Relaxed structures: P-3m1 MgBr2(0001) on P-3m1 Sm2O2S(0001)

7 cells of MgBr2(0001) on 7 of Sm2O2S(0001), with [5-1-40] along [5-4-10]; the film is strained by +1.8% and +1.8% in the plane and −0.7% along its normal. The learned potential PET-MAD placed the film on the substrate, for up to three pairs of terminations. DFT then relaxed up to 6 Å on each side of the interface, with the rest of the substrate held and the rest of the film rigid, and the same atoms of each slab alone.

The interface (42 Br, 21 Mg, 42 O, 21 S and 42 Sm atoms), relaxed in r2SCAN+rVV10:
168
Lattice="-1.946 10.1115 0 -7.7838 -6.741 0 0 0 50.4" pbc="T T F"
O -7.784 -4.495 7.034
O -5.838 -1.125 7.034
O -1.946 -1.125 7.034
O -7.784 2.246 7.034
O -3.893 2.246 7.034
O -5.838 5.616 7.034
O -1.946 5.616 7.034
Sm -7.785 -2.248 7.59
Sm -3.893 -2.248 7.59
Sm -5.839 1.122 7.59
Sm -1.947 1.122 7.59
Sm -7.785 4.493 7.59
Sm -3.893 4.493 7.59
Sm -1.947 7.863 7.59
S -5.84 -3.37 9.439
S -7.786 0.001 9.439
S -3.894 0.001 9.439
S -0.002 0.001 9.439
S -5.84 3.371 9.439
S -1.948 3.371 9.439
S -3.894 6.742 9.439
Sm -7.788 -4.496 11.286
Sm -5.842 -1.125 11.286
Sm -1.95 -1.125 11.286
Sm -7.788 2.245 11.286
Sm -3.896 2.245 11.286
Sm -5.842 5.616 11.286
Sm -1.95 5.616 11.286
O -7.784 -2.247 11.821
O -3.892 -2.247 11.821
O -5.838 1.124 11.821
O -1.946 1.124 11.821
O -7.784 4.494 11.821
O -3.892 4.494 11.821
O -1.946 7.865 11.821
O -7.784 -4.494 13.557
O -5.838 -1.123 13.557
O -1.946 -1.123 13.557
O -7.784 2.247 13.557
O -3.892 2.247 13.557
O -5.838 5.618 13.557
O -1.946 5.617 13.557
Sm -7.784 -2.247 14.159
Sm -3.892 -2.247 14.159
Sm -5.838 1.124 14.159
Sm -1.946 1.124 14.159
Sm -7.784 4.494 14.159
Sm -3.892 4.494 14.159
Sm -1.946 7.865 14.159
S -5.838 -3.37 16.049
S -7.784 0 16.049
S -3.892 0 16.049
S 0 0 16.049
S -5.838 3.371 16.049
S -1.946 3.37 16.049
S -3.892 6.741 16.049
Sm -7.784 -4.494 17.939
Sm -5.838 -1.123 17.939
Sm -1.946 -1.123 17.939
Sm -7.784 2.247 17.939
Sm -3.892 2.247 17.939
Sm -5.838 5.618 17.939
Sm -1.946 5.617 17.939
O -7.784 -2.247 18.541
O -3.892 -2.247 18.541
O -5.838 1.124 18.541
O -1.946 1.124 18.541
O -7.784 4.494 18.541
O -3.892 4.494 18.541
O -1.946 7.865 18.541
O -7.784 -4.494 20.277
O -5.838 -1.123 20.277
O -1.946 -1.123 20.277
O -7.784 2.247 20.277
O -3.892 2.247 20.277
O -5.838 5.618 20.277
O -1.946 5.617 20.277
Sm -7.784 -2.246 20.872
Sm -3.892 -2.247 20.872
Sm -5.838 1.124 20.873
Sm -1.945 1.123 20.874
Sm -7.785 4.494 20.873
Sm -3.892 4.495 20.873
Sm -1.946 7.866 20.874
S -3.895 -0.004 22.75
S -5.844 3.373 22.748
S -1.941 3.366 22.747
S -5.838 -3.369 22.75
S -7.783 -0.001 22.752
S 0 -0.001 22.757
S -3.889 6.747 22.75
Sm -7.782 -4.495 24.644
Sm -5.837 -1.126 24.633
Sm -3.895 2.242 24.611
Sm -5.843 5.626 24.622
Sm -1.936 5.618 24.626
Sm -1.945 -1.127 24.653
Sm -7.785 2.248 24.652
O -7.77 -2.265 25.219
O -3.894 -2.24 25.225
O -5.857 1.13 25.212
O -1.972 1.106 25.213
O -7.781 4.524 25.224
O -3.879 4.495 25.176
O -1.929 7.856 25.229
Br -5.262 -3.306 28.166
Br -8.346 -0.865 28.174
Br -4.67 0.565 28.188
Br -1.06 2.038 28.181
Br -7.751 2.937 28.16
Br -3.608 8.281 28.155
Br -4.16 4.406 28.26
Mg -7.478 -2.965 29.637
Mg -3.867 -1.522 29.627
Mg -0.252 -0.078 29.628
Mg -6.929 0.881 29.638
Mg -3.309 2.326 29.703
Mg -6.373 4.734 29.68
Mg -2.758 6.185 29.682
Br -6.643 -5.07 31.123
Br -6.096 -1.204 31.107
Br -2.457 0.241 31.128
Br -9.162 1.216 31.124
Br -5.556 2.629 31.149
Br -1.903 4.096 31.149
Br -4.987 6.528 31.138
Br -5.257 -3.292 34.371
Br -8.315 -0.885 34.371
Br -4.701 0.56 34.371
Br -1.087 2.004 34.371
Br -7.759 2.967 34.371
Br -4.145 4.412 34.371
Br -3.589 8.264 34.371
Mg -7.48 -2.971 35.847
Mg -3.867 -1.526 35.847
Mg -0.253 -0.082 35.847
Mg -6.925 0.881 35.847
Mg -3.311 2.326 35.847
Mg -6.369 4.733 35.847
Mg -2.755 6.178 35.847
Br -6.648 -5.058 37.323
Br -6.092 -1.206 37.323
Br -2.478 0.239 37.323
Br -9.15 1.202 37.323
Br -5.536 2.646 37.323
Br -1.922 4.091 37.323
Br -4.98 6.498 37.323
Br -5.252 -3.295 40.554
Br -8.31 -0.888 40.554
Br -4.697 0.557 40.554
Br -1.083 2.001 40.554
Br -7.754 2.964 40.554
Br -4.141 4.409 40.554
Br -3.584 8.261 40.554
Mg -7.479 -2.975 42.027
Mg -3.865 -1.53 42.027
Mg -0.251 -0.086 42.027
Mg -6.923 0.877 42.027
Mg -3.309 2.322 42.027
Mg -6.367 4.729 42.027
Mg -2.753 6.174 42.027
Br -6.643 -5.06 43.511
Br -6.087 -1.208 43.511
Br -2.473 0.236 43.511
Br -9.145 1.199 43.511
Br -5.531 2.644 43.511
Br -1.917 4.088 43.511
Br -4.975 6.496 43.511

The strained slab of P-3m1 MgBr2(0001) alone (42 Br and 21 Mg atoms), relaxed in r2SCAN+rVV10:
63
Lattice="-1.946 10.1115 0 -7.7838 -6.741 0 0 0 28.8" pbc="T T F"
Br -5.255 -3.293 6.737
Br -8.313 -0.886 6.736
Br -4.699 0.559 6.736
Br -1.085 2.003 6.737
Br -7.757 2.966 6.737
Br -4.143 4.411 6.737
Br -3.587 8.263 6.736
Mg -7.481 -2.97 8.217
Mg -3.866 -1.525 8.216
Mg -0.252 -0.08 8.217
Mg -6.924 0.882 8.217
Mg -3.31 2.326 8.217
Mg -6.369 4.734 8.216
Mg -2.754 6.18 8.216
Br -6.644 -5.059 9.688
Br -6.088 -1.207 9.688
Br -2.474 0.237 9.689
Br -9.146 1.201 9.689
Br -5.533 2.645 9.689
Br -1.919 4.09 9.689
Br -4.977 6.497 9.688
Br -5.256 -3.292 12.925
Br -8.314 -0.884 12.925
Br -4.7 0.56 12.925
Br -1.086 2.005 12.925
Br -7.758 2.968 12.925
Br -4.144 4.412 12.925
Br -3.588 8.264 12.925
Mg -7.479 -2.97 14.4
Mg -3.865 -1.526 14.4
Mg -0.252 -0.081 14.4
Mg -6.923 0.882 14.4
Mg -3.309 2.326 14.4
Mg -6.367 4.734 14.4
Mg -2.753 6.178 14.4
Br -6.646 -5.057 15.876
Br -6.09 -1.205 15.876
Br -2.477 0.239 15.876
Br -9.148 1.202 15.876
Br -5.534 2.647 15.876
Br -1.921 4.091 15.876
Br -4.979 6.499 15.876
Br -5.251 -3.295 19.107
Br -8.309 -0.887 19.107
Br -4.695 0.557 19.107
Br -1.081 2.002 19.107
Br -7.753 2.965 19.107
Br -4.139 4.409 19.107
Br -3.583 8.261 19.107
Mg -7.478 -2.974 20.58
Mg -3.864 -1.53 20.58
Mg -0.25 -0.085 20.58
Mg -6.922 0.878 20.58
Mg -3.308 2.322 20.58
Mg -6.366 4.73 20.58
Mg -2.752 6.174 20.58
Br -6.642 -5.06 22.064
Br -6.086 -1.208 22.064
Br -2.472 0.237 22.064
Br -9.144 1.2 22.064
Br -5.53 2.644 22.064
Br -1.916 4.089 22.064
Br -4.974 6.496 22.064
